Relaxed structures from a DFT study of these cases:
- a 2-atom Cu cluster on Si0.5Ge0.5(100)-(2×1), with one H on each dimer atom
- a single Cu adatom on Si0.5Ge0.5(100)-(2×1), with one H on each dimer atom
- a 3-atom Cu cluster on Si0.5Ge0.5(100)-(2×1), with one H on each dimer atom
- a 4-atom Cu cluster on Si0.5Ge0.5(100)-(2×1), with one H on each dimer atom
- a 5-atom Cu cluster on Si0.5Ge0.5(100)-(2×1), with one H on each dimer atom
- a 6-atom Cu cluster on Si0.5Ge0.5(100)-(2×1), with one H on each dimer atom

They can include metastable forms and reference structures, such as a clean host or a free molecule. Learned potentials proposed many of the starting structures, and made any amorphous part.

A slab (Cu5Ge28H24Si28, net moment 0.8 μB), relaxed in r2SCAN+rVV10 with the first 32 atoms held:
85
Lattice="11.0667 0 0 0 11.0667 0 0 0 29.1" pbc="T T F"
H 3.598 0.842 2.015
H 9.121 0.841 2.006
H 4.704 1.916 2.021
H 10.257 1.954 2.036
H 0.807 3.582 2.037
H 6.372 3.599 2.017
H 1.93 4.685 2.029
H 7.483 4.721 2.046
H 9.133 6.326 2.044
H 3.584 6.371 2
H 4.724 7.488 2.036
H 10.237 7.505 2.044
H 0.831 9.102 2.049
H 6.342 9.119 2.042
H 1.928 10.234 2.017
H 7.467 10.225 2.018
Ge 2.767 0 2.959
Ge 8.3 0 2.959
Si 0 2.767 2.959
Ge 5.533 2.767 2.959
Ge 2.767 5.533 2.959
Si 8.3 5.533 2.959
Si 0 8.3 2.959
Si 5.533 8.3 2.959
Si 1.383 1.383 4.343
Ge 6.917 1.383 4.343
Si 4.15 4.15 4.343
Ge 9.683 4.15 4.343
Si 1.383 6.917 4.343
Si 6.917 6.917 4.343
Ge 4.15 9.683 4.343
Ge 9.683 9.683 4.343
Si 2.729 2.8 5.673
Si 0.045 5.517 5.721
Ge 5.54 5.535 5.718
Ge 2.74 8.287 5.745
Si 8.271 8.284 5.679
Si 5.542 11.053 5.715
Ge 0 0.042 5.756
Ge 8.324 2.755 5.787
Ge 4.113 1.386 7.008
Ge 9.656 6.899 7.034
Si 1.372 4.117 7.122
Si 6.939 4.182 7.082
Ge 6.918 9.65 7.115
Si 1.379 9.703 7.079
Si 9.709 1.395 7.19
Ge 4.172 6.934 7.191
Ge 5.519 2.813 8.387
Si 8.276 5.541 8.432
Ge 11.033 8.341 8.432
Si 2.752 11.058 8.381
Si 0.033 2.735 8.547
Ge 2.76 5.492 8.582
Si 5.56 8.316 8.603
Ge 8.331 11.044 8.583
Si 1.44 1.296 9.83
Si 4.117 9.768 9.826
Ge 6.816 1.398 9.909
Ge 9.66 4.178 9.861
Si 6.933 6.847 9.922
Ge 1.315 6.947 9.916
Ge 4.221 4.112 9.987
Si 9.762 9.691 10.004
Si 4.918 0.518 11.108
Ge 3.199 2.231 11.149
Ge 8.974 7.619 11.077
Ge 2.241 8.868 11.1
Ge 7.777 3.313 11.17
Si 6.064 5.053 11.217
Si 10.651 5.91 11.162
Si 0.542 10.623 11.151
Cu 6.73 8.013 12.016
Cu 4.514 8.829 12.018
Cu 8.589 9.844 12.07
Cu 7.885 1.038 12.151
Cu 6.318 10.32 12.515
H 2.786 2.541 12.597
H 8.194 2.689 12.634
H 5.753 5.426 12.632
H 10.961 5.561 12.577
H 8.435 8.096 12.631
H 2.898 8.511 12.568
H 0.269 11.011 12.566
H 5.104 0.358 12.691

A slab (Cu5Ge28H24Si28, net moment 1 μB), relaxed in r2SCAN+rVV10 with the first 32 atoms held:
85
Lattice="11.0667 0 0 0 11.0667 0 0 0 29.1" pbc="T T F"
H 3.598 0.842 2.015
H 9.121 0.841 2.006
H 4.704 1.916 2.021
H 10.257 1.954 2.036
H 0.807 3.582 2.037
H 6.372 3.599 2.017
H 1.93 4.685 2.029
H 7.483 4.721 2.046
H 9.133 6.326 2.044
H 3.584 6.371 2
H 4.724 7.488 2.036
H 10.237 7.505 2.044
H 0.831 9.102 2.049
H 6.342 9.119 2.042
H 1.928 10.234 2.017
H 7.467 10.225 2.018
Ge 2.767 0 2.959
Ge 8.3 0 2.959
Si 0 2.767 2.959
Ge 5.533 2.767 2.959
Ge 2.767 5.533 2.959
Si 8.3 5.533 2.959
Si 0 8.3 2.959
Si 5.533 8.3 2.959
Si 1.383 1.383 4.343
Ge 6.917 1.383 4.343
Si 4.15 4.15 4.343
Ge 9.683 4.15 4.343
Si 1.383 6.917 4.343
Si 6.917 6.917 4.343
Ge 4.15 9.683 4.343
Ge 9.683 9.683 4.343
Si 2.725 2.803 5.682
Si 0.046 5.517 5.717
Ge 5.542 5.54 5.72
Ge 2.756 8.283 5.747
Si 8.267 8.291 5.683
Si 5.541 11.053 5.71
Ge 11.064 0.036 5.754
Ge 8.327 2.74 5.782
Ge 4.106 1.373 7.003
Ge 9.658 6.896 7.017
Si 1.365 4.122 7.143
Si 6.941 4.169 7.058
Si 1.385 9.697 7.059
Ge 6.906 9.662 7.12
Si 9.708 1.387 7.208
Ge 4.185 6.936 7.228
Ge 5.515 2.804 8.358
Si 8.276 5.528 8.387
Ge 11.042 8.334 8.398
Si 2.738 11.052 8.369
Si 0.013 2.729 8.564
Ge 2.752 5.509 8.593
Si 5.584 8.346 8.644
Ge 8.323 11.029 8.607
Si 1.412 1.274 9.829
Ge 9.63 4.176 9.848
Si 7.017 6.818 9.941
Ge 1.332 6.981 9.917
Si 4.052 9.798 9.89
Ge 6.785 1.488 9.99
Ge 4.223 4.117 9.953
Si 9.795 9.578 10.06
Cu 6.078 8.869 10.908
Cu 7.908 10.632 10.976
Si 4.871 0.551 11.123
Ge 3.145 2.281 11.13
Si 10.699 5.865 11.132
Ge 8.977 7.564 11.144
Ge 7.774 3.333 11.221
Si 6.053 5.083 11.18
Ge 2.284 8.853 11.178
Si 0.537 10.578 11.155
H 0.01 5.442 12.511
H 0.209 11.017 12.547
H 2.701 2.649 12.556
H 8.206 2.917 12.644
H 5.681 5.498 12.563
H 2.724 8.48 12.602
Cu 7.785 8.927 12.681
Cu 6.174 10.555 12.677
H 4.967 0.513 12.767
H 8.796 7.717 12.849
Cu 8.405 0.104 13.246

A slab (Cu5Ge28H24Si28), relaxed in r2SCAN+rVV10 with the first 32 atoms held:
85
Lattice="11.0667 0 0 0 11.0667 0 0 0 29.1" pbc="T T F"
H 3.598 0.842 2.015
H 9.121 0.841 2.006
H 4.704 1.916 2.021
H 10.257 1.954 2.036
H 0.807 3.582 2.037
H 6.372 3.599 2.017
H 1.93 4.685 2.029
H 7.483 4.721 2.046
H 9.133 6.326 2.044
H 3.584 6.371 2
H 4.724 7.488 2.036
H 10.237 7.505 2.044
H 0.831 9.102 2.049
H 6.342 9.119 2.042
H 1.928 10.234 2.017
H 7.467 10.225 2.018
Ge 2.767 0 2.959
Ge 8.3 0 2.959
Si 0 2.767 2.959
Ge 5.533 2.767 2.959
Ge 2.767 5.533 2.959
Si 8.3 5.533 2.959
Si 0 8.3 2.959
Si 5.533 8.3 2.959
Si 1.383 1.383 4.343
Ge 6.917 1.383 4.343
Si 4.15 4.15 4.343
Ge 9.683 4.15 4.343
Si 1.383 6.917 4.343
Si 6.917 6.917 4.343
Ge 4.15 9.683 4.343
Ge 9.683 9.683 4.343
Si 2.727 2.803 5.684
Si 0.046 5.518 5.702
Ge 5.541 5.527 5.716
Ge 2.751 8.287 5.74
Si 8.26 8.301 5.682
Si 5.53 11.064 5.709
Ge 0.011 0.033 5.756
Ge 8.328 2.739 5.781
Ge 4.107 1.376 7.026
Ge 9.662 6.905 6.996
Si 1.365 4.136 7.131
Si 6.935 4.158 7.066
Si 1.407 9.705 7.078
Ge 6.888 9.677 7.126
Si 9.712 1.379 7.199
Ge 4.181 6.932 7.196
Si 8.276 5.539 8.347
Ge 5.533 2.787 8.383
Ge 11.056 8.332 8.365
Si 2.764 11.043 8.409
Si 0.015 2.752 8.543
Ge 2.738 5.526 8.579
Si 5.544 8.331 8.609
Ge 8.324 11.042 8.585
Si 1.411 1.3 9.812
Ge 9.644 4.229 9.812
Si 6.979 6.862 9.822
Ge 6.898 1.463 9.947
Ge 4.209 4.122 9.927
Ge 1.3 6.985 9.915
Si 9.742 9.617 9.914
Si 4.087 9.729 9.902
Si 4.877 0.606 11.014
Ge 8.919 7.646 11.034
Ge 3.154 2.284 11.119
Si 6.051 5.088 11.074
Si 10.623 5.942 11.099
Si 0.47 10.626 11.06
Ge 7.8 3.388 11.169
Ge 2.207 8.883 11.162
Cu 5.945 7.301 11.973
Cu 5.212 9.532 12.003
Cu 9.296 10.7 12.013
Cu 7.014 0.272 12.058
H 10.945 0.058 12.44
Cu 7.523 9.081 12.425
H 10.955 5.538 12.496
H 5.63 5.684 12.48
H 5.25 0.193 12.558
H 2.772 2.595 12.573
H 8.191 3.057 12.621
H 2.58 8.554 12.622
H 8.604 7.878 12.66

A slab (Cu5Ge28H24Si28, net moment 1 μB), relaxed in r2SCAN+rVV10 with the first 32 atoms held:
85
Lattice="11.0667 0 0 0 11.0667 0 0 0 29.1" pbc="T T F"
H 3.598 0.842 2.015
H 9.121 0.841 2.006
H 4.704 1.916 2.021
H 10.257 1.954 2.036
H 0.807 3.582 2.037
H 6.372 3.599 2.017
H 1.93 4.685 2.029
H 7.483 4.721 2.046
H 9.133 6.326 2.044
H 3.584 6.371 2
H 4.724 7.488 2.036
H 10.237 7.505 2.044
H 0.831 9.102 2.049
H 6.342 9.119 2.042
H 1.928 10.234 2.017
H 7.467 10.225 2.018
Ge 2.767 0 2.959
Ge 8.3 0 2.959
Si 0 2.767 2.959
Ge 5.533 2.767 2.959
Ge 2.767 5.533 2.959
Si 8.3 5.533 2.959
Si 0 8.3 2.959
Si 5.533 8.3 2.959
Si 1.383 1.383 4.343
Ge 6.917 1.383 4.343
Si 4.15 4.15 4.343
Ge 9.683 4.15 4.343
Si 1.383 6.917 4.343
Si 6.917 6.917 4.343
Ge 4.15 9.683 4.343
Ge 9.683 9.683 4.343
Si 2.718 2.806 5.674
Si 0.045 5.52 5.718
Ge 5.533 5.538 5.718
Si 8.269 8.297 5.685
Si 5.531 11.056 5.696
Ge 0.021 0.027 5.759
Ge 8.345 2.732 5.785
Ge 2.745 8.285 5.755
Ge 4.099 1.375 6.984
Si 6.951 4.173 7.043
Ge 9.7 6.948 7.029
Si 1.351 4.109 7.14
Si 1.409 9.71 7.107
Ge 6.885 9.664 7.108
Si 9.732 1.37 7.205
Ge 4.157 6.916 7.222
Ge 5.509 2.808 8.321
Si 8.293 5.56 8.346
Si 2.788 11.063 8.415
Ge 11.055 8.392 8.479
Si 0.061 2.692 8.586
Ge 2.707 5.489 8.604
Si 5.562 8.309 8.608
Ge 8.345 11.01 8.557
Ge 6.858 1.436 9.821
Ge 9.661 4.199 9.806
Si 6.981 6.832 9.82
Si 4.137 9.749 9.85
Si 1.476 1.262 9.925
Ge 4.205 4.084 9.923
Ge 1.319 6.991 9.967
Si 9.668 9.62 10.012
Si 5.058 0.456 11.082
Ge 7.702 3.382 11.072
Si 5.999 5.128 11.073
Si 10.536 6.026 11.122
Ge 3.313 2.199 11.175
Ge 8.756 7.715 11.155
Ge 2.404 8.802 11.204
Si 0.793 10.61 11.446
Cu 9.656 10.851 11.912
Cu 7.353 0.388 12.031
Cu 10.669 3.801 12.118
Cu 0.417 1.58 12.435
H 5.656 0.04 12.47
Cu 9.128 1.988 12.498
H 5.689 5.509 12.482
H 2.95 2.554 12.629
H 10.898 5.462 12.55
H 8.337 8.013 12.604
H 2.906 8.366 12.591
H 1.53 0.301 12.705
H 8.016 3.182 12.7

A slab (Cu5Ge28H24Si28, net moment 1 μB), relaxed in r2SCAN+rVV10 with the first 32 atoms held:
85
Lattice="11.0667 0 0 0 11.0667 0 0 0 29.1" pbc="T T F"
H 3.598 0.842 2.015
H 9.121 0.841 2.006
H 4.704 1.916 2.021
H 10.257 1.954 2.036
H 0.807 3.582 2.037
H 6.372 3.599 2.017
H 1.93 4.685 2.029
H 7.483 4.721 2.046
H 9.133 6.326 2.044
H 3.584 6.371 2
H 4.724 7.488 2.036
H 10.237 7.505 2.044
H 0.831 9.102 2.049
H 6.342 9.119 2.042
H 1.928 10.234 2.017
H 7.467 10.225 2.018
Ge 2.767 0 2.959
Ge 8.3 0 2.959
Si 0 2.767 2.959
Ge 5.533 2.767 2.959
Ge 2.767 5.533 2.959
Si 8.3 5.533 2.959
Si 0 8.3 2.959
Si 5.533 8.3 2.959
Si 1.383 1.383 4.343
Ge 6.917 1.383 4.343
Si 4.15 4.15 4.343
Ge 9.683 4.15 4.343
Si 1.383 6.917 4.343
Si 6.917 6.917 4.343
Ge 4.15 9.683 4.343
Ge 9.683 9.683 4.343
Ge 0.008 0.036 5.75
Si 2.73 2.796 5.672
Si 0.045 5.512 5.698
Ge 5.53 5.535 5.732
Si 8.265 8.304 5.688
Si 5.554 11.054 5.715
Ge 8.319 2.749 5.779
Ge 2.748 8.281 5.751
Ge 4.123 1.38 6.998
Ge 9.665 6.898 6.99
Si 1.363 4.115 7.112
Si 6.919 4.152 7.085
Si 1.383 9.694 7.08
Si 9.713 1.399 7.17
Ge 4.162 6.927 7.236
Ge 6.923 9.682 7.166
Ge 5.521 2.77 8.417
Si 8.25 5.564 8.359
Ge 11.019 8.335 8.396
Si 2.787 11.035 8.365
Si 0.022 2.728 8.511
Ge 8.38 0.027 8.639
Ge 2.7 5.47 8.588
Si 5.563 8.34 8.629
Si 1.495 1.213 9.901
Ge 9.574 4.295 9.92
Ge 1.274 6.943 9.906
Si 6.988 6.891 9.85
Si 4.123 9.774 9.853
Ge 4.173 4.095 9.971
Si 9.812 9.615 10.043
Ge 6.774 1.469 10.08
Cu 10.68 2.29 10.726
Cu 8.861 0.592 11.005
Si 5.918 5.243 11.138
Ge 2.424 8.693 11.126
Si 0.692 10.382 11.104
Si 4.96 0.445 11.222
Ge 3.227 2.196 11.229
Ge 7.603 3.492 11.229
Si 10.522 6.073 11.187
Ge 8.791 7.788 11.184
H 5.538 5.702 12.507
H 2.878 8.296 12.54
Cu 10.654 0.701 12.574
H 2.539 2.617 12.639
Cu 9.33 2.569 12.634
H 10.887 5.646 12.571
H 8.334 8.141 12.607
H 5.311 11.062 12.599
H 0.657 10.601 12.73
Cu 0.761 2.767 12.773
H 7.999 3.43 12.896

A slab (Cu5Ge28H24Si28, net moment 1 μB), relaxed in r2SCAN+rVV10 with the first 32 atoms held:
85
Lattice="11.0667 0 0 0 11.0667 0 0 0 29.1" pbc="T T F"
H 3.598 0.842 2.015
H 9.121 0.841 2.006
H 4.704 1.916 2.021
H 10.257 1.954 2.036
H 0.807 3.582 2.037
H 6.372 3.599 2.017
H 1.93 4.685 2.029
H 7.483 4.721 2.046
H 9.133 6.326 2.044
H 3.584 6.371 2
H 4.724 7.488 2.036
H 10.237 7.505 2.044
H 0.831 9.102 2.049
H 6.342 9.119 2.042
H 1.928 10.234 2.017
H 7.467 10.225 2.018
Ge 2.767 0 2.959
Ge 8.3 0 2.959
Si 0 2.767 2.959
Ge 5.533 2.767 2.959
Ge 2.767 5.533 2.959
Si 8.3 5.533 2.959
Si 0 8.3 2.959
Si 5.533 8.3 2.959
Si 1.383 1.383 4.343
Ge 6.917 1.383 4.343
Si 4.15 4.15 4.343
Ge 9.683 4.15 4.343
Si 1.383 6.917 4.343
Si 6.917 6.917 4.343
Ge 4.15 9.683 4.343
Ge 9.683 9.683 4.343
Ge 0.008 0.036 5.749
Si 2.732 2.795 5.672
Si 0.045 5.512 5.698
Ge 5.53 5.535 5.733
Si 8.266 8.301 5.687
Si 5.553 11.054 5.716
Ge 8.318 2.751 5.778
Ge 2.748 8.281 5.751
Ge 4.124 1.381 7.004
Ge 9.665 6.896 6.992
Si 1.366 4.116 7.108
Si 6.918 4.152 7.086
Si 1.381 9.694 7.08
Si 9.712 1.399 7.167
Ge 4.161 6.928 7.237
Ge 6.925 9.682 7.161
Ge 5.526 2.769 8.425
Si 8.247 5.564 8.362
Ge 11.018 8.336 8.397
Si 2.783 11.037 8.369
Si 0.023 2.732 8.501
Ge 8.377 0.029 8.635
Ge 2.7 5.47 8.587
Si 5.563 8.344 8.626
Si 1.495 1.211 9.911
Ge 9.568 4.302 9.929
Ge 1.273 6.943 9.906
Si 6.985 6.895 9.852
Si 4.123 9.776 9.855
Ge 4.174 4.098 9.972
Si 9.81 9.621 10.041
Ge 6.779 1.467 10.089
Cu 10.686 2.305 10.713
Cu 8.873 0.608 11.007
Si 5.916 5.249 11.142
Ge 2.426 8.689 11.128
Si 0.692 10.374 11.108
Si 4.963 0.444 11.226
Ge 3.234 2.197 11.228
Ge 7.597 3.496 11.242
Si 10.518 6.082 11.189
Ge 8.787 7.797 11.184
H 5.534 5.708 12.51
H 2.881 8.289 12.54
Cu 10.675 0.728 12.56
Cu 9.368 2.615 12.632
H 10.882 5.655 12.573
H 8.33 8.154 12.606
H 5.314 11.063 12.604
H 2.569 2.623 12.651
Cu 0.808 2.778 12.744
H 0.648 10.603 12.731
H 8.001 3.424 12.903

A slab (Cu5Ge28H24Si28, net moment 1 μB), relaxed in r2SCAN+rVV10 with the first 32 atoms held:
85
Lattice="11.0667 0 0 0 11.0667 0 0 0 29.1" pbc="T T F"
H 3.598 0.842 2.015
H 9.121 0.841 2.006
H 4.704 1.916 2.021
H 10.257 1.954 2.036
H 0.807 3.582 2.037
H 6.372 3.599 2.017
H 1.93 4.685 2.029
H 7.483 4.721 2.046
H 9.133 6.326 2.044
H 3.584 6.371 2
H 4.724 7.488 2.036
H 10.237 7.505 2.044
H 0.831 9.102 2.049
H 6.342 9.119 2.042
H 1.928 10.234 2.017
H 7.467 10.225 2.018
Ge 2.767 0 2.959
Ge 8.3 0 2.959
Si 0 2.767 2.959
Ge 5.533 2.767 2.959
Ge 2.767 5.533 2.959
Si 8.3 5.533 2.959
Si 0 8.3 2.959
Si 5.533 8.3 2.959
Si 1.383 1.383 4.343
Ge 6.917 1.383 4.343
Si 4.15 4.15 4.343
Ge 9.683 4.15 4.343
Si 1.383 6.917 4.343
Si 6.917 6.917 4.343
Ge 4.15 9.683 4.343
Ge 9.683 9.683 4.343
Si 2.739 2.794 5.664
Si 0.023 5.521 5.715
Ge 5.567 5.525 5.724
Ge 2.74 8.278 5.747
Si 8.265 8.272 5.697
Si 5.538 11.064 5.703
Ge 0.002 0.035 5.755
Ge 8.327 2.774 5.791
Ge 4.144 1.412 7.02
Si 1.354 4.1 7.08
Si 6.984 4.214 7.129
Ge 9.613 6.85 7.077
Si 1.369 9.686 7.09
Ge 6.885 9.657 7.103
Si 9.729 1.424 7.179
Ge 4.196 6.931 7.178
Si 2.765 11.056 8.345
Ge 5.588 2.823 8.407
Ge 10.993 8.298 8.426
Ge 8.31 0.019 8.487
Ge 2.799 5.415 8.474
Si 0.076 2.731 8.553
Si 8.27 5.54 8.594
Si 5.535 8.336 8.603
Si 1.467 1.257 9.821
Ge 1.396 6.863 9.817
Si 4.066 9.774 9.808
Ge 6.843 1.375 9.875
Ge 4.217 4.081 9.946
Ge 9.719 4.108 9.943
Si 6.922 6.983 9.946
Si 9.638 9.723 9.908
Si 5.004 0.433 11.086
Ge 3.265 2.165 11.137
Cu 10.85 8.085 11.136
Ge 2.278 8.82 11.111
Si 0.456 10.585 11.084
Si 5.37 5.694 11.275
Ge 8.268 2.586 11.408
Si 0.025 5.602 11.386
Ge 8.276 8.51 11.476
H 4.27 6.612 11.714
H 9.228 1.5 11.94
H 1.094 4.797 12.067
Cu 6.667 4.098 12.291
Cu 9.033 4.611 12.361
Cu 7.281 6.428 12.353
H 5.38 0.02 12.47
H 0.182 11.022 12.483
H 2.848 2.505 12.576
H 2.705 8.505 12.553
Cu 9.588 6.865 12.652
H 8.521 5.819 13.44

A slab (Cu5Ge28H24Si28), relaxed in PBEsol with the first 32 atoms held:
85
Lattice="11.0667 0 0 0 11.0667 0 0 0 29.1" pbc="T T F"
H 3.598 0.842 2.015
H 9.121 0.841 2.006
H 4.704 1.916 2.021
H 10.257 1.954 2.036
H 0.807 3.582 2.037
H 6.372 3.599 2.017
H 1.93 4.685 2.029
H 7.483 4.721 2.046
H 9.133 6.326 2.044
H 3.584 6.371 2
H 4.724 7.488 2.036
H 10.237 7.505 2.044
H 0.831 9.102 2.049
H 6.342 9.119 2.042
H 1.928 10.234 2.017
H 7.467 10.225 2.018
Ge 2.767 0 2.959
Ge 8.3 0 2.959
Si 0 2.767 2.959
Ge 5.533 2.767 2.959
Ge 2.767 5.533 2.959
Si 8.3 5.533 2.959
Si 0 8.3 2.959
Si 5.533 8.3 2.959
Si 1.383 1.383 4.343
Ge 6.917 1.383 4.343
Si 4.15 4.15 4.343
Ge 9.683 4.15 4.343
Si 1.383 6.917 4.343
Si 6.917 6.917 4.343
Ge 4.15 9.683 4.343
Ge 9.683 9.683 4.343
Si 5.527 0.001 5.708
Si 2.723 2.806 5.68
Si 0.049 5.516 5.699
Ge 5.543 5.525 5.717
Ge 2.748 8.287 5.743
Si 8.26 8.299 5.679
Ge 0.014 0.033 5.757
Ge 8.329 2.739 5.786
Ge 4.099 1.378 7.028
Ge 9.664 6.902 6.993
Si 1.363 4.136 7.129
Si 6.935 4.16 7.073
Si 1.407 9.708 7.086
Ge 6.886 9.676 7.116
Si 9.718 1.38 7.199
Ge 4.181 6.93 7.197
Ge 5.525 2.793 8.39
Si 8.277 5.542 8.351
Ge 11.054 8.331 8.369
Si 2.763 11.045 8.418
Si 0.019 2.754 8.541
Ge 2.73 5.527 8.581
Si 5.544 8.333 8.602
Ge 8.328 11.038 8.575
Si 1.405 1.3 9.816
Ge 9.644 4.229 9.814
Si 6.973 6.868 9.813
Ge 6.909 1.468 9.937
Ge 4.203 4.128 9.941
Ge 1.3 6.99 9.928
Si 9.739 9.619 9.913
Si 4.088 9.723 9.892
Si 4.879 0.608 10.989
Ge 8.912 7.645 11.03
Ge 3.151 2.277 11.125
Si 6.056 5.098 11.075
Si 10.616 5.945 11.105
Si 0.464 10.625 11.065
Ge 7.796 3.393 11.175
Ge 2.213 8.897 11.167
Cu 7.006 0.275 12.034
Cu 5.948 7.306 11.958
Cu 5.21 9.539 11.979
Cu 9.291 10.702 11.999
Cu 7.521 9.085 12.397
H 10.921 0.055 12.459
H 10.937 5.546 12.519
H 5.644 5.712 12.501
H 5.267 0.172 12.555
H 2.78 2.567 12.598
H 8.18 3.048 12.638
H 2.623 8.579 12.634
H 8.582 7.879 12.676

A slab (Cu5Ge28H24Si28), relaxed in rev-vdW-DF2 with the first 32 atoms held:
85
Lattice="11.0667 0 0 0 11.0667 0 0 0 29.1" pbc="T T F"
H 3.598 0.842 2.015
H 9.121 0.841 2.006
H 4.704 1.916 2.021
H 10.257 1.954 2.036
H 0.807 3.582 2.037
H 6.372 3.599 2.017
H 1.93 4.685 2.029
H 7.483 4.721 2.046
H 9.133 6.326 2.044
H 3.584 6.371 2
H 4.724 7.488 2.036
H 10.237 7.505 2.044
H 0.831 9.102 2.049
H 6.342 9.119 2.042
H 1.928 10.234 2.017
H 7.467 10.225 2.018
Ge 2.767 0 2.959
Ge 8.3 0 2.959
Si 0 2.767 2.959
Ge 5.533 2.767 2.959
Ge 2.767 5.533 2.959
Si 8.3 5.533 2.959
Si 0 8.3 2.959
Si 5.533 8.3 2.959
Si 1.383 1.383 4.343
Ge 6.917 1.383 4.343
Si 4.15 4.15 4.343
Ge 9.683 4.15 4.343
Si 1.383 6.917 4.343
Si 6.917 6.917 4.343
Ge 4.15 9.683 4.343
Ge 9.683 9.683 4.343
Si 2.725 2.804 5.692
Si 0.049 5.521 5.719
Ge 5.544 5.527 5.74
Si 8.258 8.296 5.695
Si 5.531 11.062 5.731
Ge 0.013 0.036 5.785
Ge 8.326 2.74 5.815
Ge 2.744 8.289 5.768
Ge 9.662 6.908 7.038
Ge 4.102 1.377 7.064
Si 1.363 4.131 7.149
Si 6.935 4.166 7.121
Si 1.403 9.708 7.133
Si 9.711 1.377 7.247
Ge 4.191 6.944 7.247
Ge 6.891 9.668 7.163
Si 8.266 5.553 8.42
Ge 5.531 2.79 8.459
Ge 11.048 8.339 8.451
Si 2.763 11.041 8.475
Si 0.019 2.755 8.579
Ge 2.728 5.526 8.621
Si 5.554 8.342 8.691
Ge 8.328 11.029 8.657
Si 1.396 1.306 9.871
Ge 9.652 4.227 9.879
Si 6.972 6.87 9.927
Ge 6.902 1.454 10.048
Ge 4.199 4.141 10.015
Ge 1.315 6.982 10.011
Si 9.745 9.629 10.034
Si 4.097 9.743 9.986
Si 4.854 0.625 11.11
Ge 3.113 2.306 11.223
Si 6.048 5.098 11.192
Si 10.641 5.92 11.204
Ge 8.925 7.638 11.156
Si 0.47 10.655 11.176
Ge 7.81 3.392 11.285
Ge 2.222 8.901 11.275
Cu 5.886 7.306 12.133
Cu 6.995 0.296 12.212
Cu 5.181 9.548 12.156
Cu 9.291 10.765 12.168
H 10.957 0.114 12.562
H 10.972 5.498 12.607
H 5.625 5.676 12.62
Cu 7.524 9.082 12.594
H 5.195 0.223 12.68
H 2.714 2.6 12.694
H 8.218 3.084 12.756
H 8.611 7.859 12.806
H 2.61 8.576 12.753

A slab (Cu5Ge28H24Si28, net moment 0.8 μB), relaxed in PBEsol with the first 32 atoms held:
85
Lattice="11.0667 0 0 0 11.0667 0 0 0 29.1" pbc="T T F"
H 3.598 0.842 2.015
H 9.121 0.841 2.006
H 4.704 1.916 2.021
H 10.257 1.954 2.036
H 0.807 3.582 2.037
H 6.372 3.599 2.017
H 1.93 4.685 2.029
H 7.483 4.721 2.046
H 9.133 6.326 2.044
H 3.584 6.371 2
H 4.724 7.488 2.036
H 10.237 7.505 2.044
H 0.831 9.102 2.049
H 6.342 9.119 2.042
H 1.928 10.234 2.017
H 7.467 10.225 2.018
Ge 2.767 0 2.959
Ge 8.3 0 2.959
Si 0 2.767 2.959
Ge 5.533 2.767 2.959
Ge 2.767 5.533 2.959
Si 8.3 5.533 2.959
Si 0 8.3 2.959
Si 5.533 8.3 2.959
Si 1.383 1.383 4.343
Ge 6.917 1.383 4.343
Si 4.15 4.15 4.343
Ge 9.683 4.15 4.343
Si 1.383 6.917 4.343
Si 6.917 6.917 4.343
Ge 4.15 9.683 4.343
Ge 9.683 9.683 4.343
Si 2.731 2.795 5.666
Si 0.046 5.514 5.697
Ge 5.529 5.537 5.734
Si 8.265 8.3 5.686
Si 5.554 11.053 5.717
Ge 0.011 0.035 5.75
Ge 8.317 2.751 5.781
Ge 2.745 8.283 5.757
Ge 4.12 1.381 7.003
Ge 9.667 6.899 6.997
Si 1.371 4.118 7.098
Si 6.917 4.154 7.09
Si 1.379 9.695 7.094
Si 9.713 1.396 7.162
Ge 4.164 6.931 7.244
Ge 6.926 9.68 7.165
Ge 5.519 2.772 8.429
Si 8.246 5.565 8.366
Ge 11.003 8.35 8.42
Si 2.789 11.033 8.378
Si 0.034 2.727 8.48
Ge 8.384 0.028 8.641
Ge 2.698 5.47 8.588
Si 5.568 8.343 8.634
Si 1.496 1.21 9.914
Ge 9.579 4.293 9.917
Ge 1.268 6.94 9.912
Si 6.991 6.894 9.857
Si 4.13 9.776 9.862
Ge 4.171 4.101 9.983
Ge 6.768 1.462 10.091
Si 9.8 9.63 10.084
Cu 10.663 2.275 10.667
Cu 8.848 0.604 11
Si 5.919 5.253 11.146
Ge 2.446 8.671 11.134
Si 0.72 10.355 11.104
Si 4.947 0.451 11.233
Ge 3.22 2.205 11.245
Ge 7.598 3.497 11.231
Si 10.518 6.069 11.193
Ge 8.791 7.779 11.201
Cu 10.67 0.71 12.53
H 5.543 5.715 12.527
H 5.312 0.005 12.622
Cu 9.378 2.619 12.592
H 10.883 5.623 12.586
H 8.326 8.116 12.636
H 2.899 8.283 12.562
H 2.55 2.645 12.702
Cu 0.843 2.742 12.658
H 0.657 10.598 12.742
H 8.024 3.424 12.913
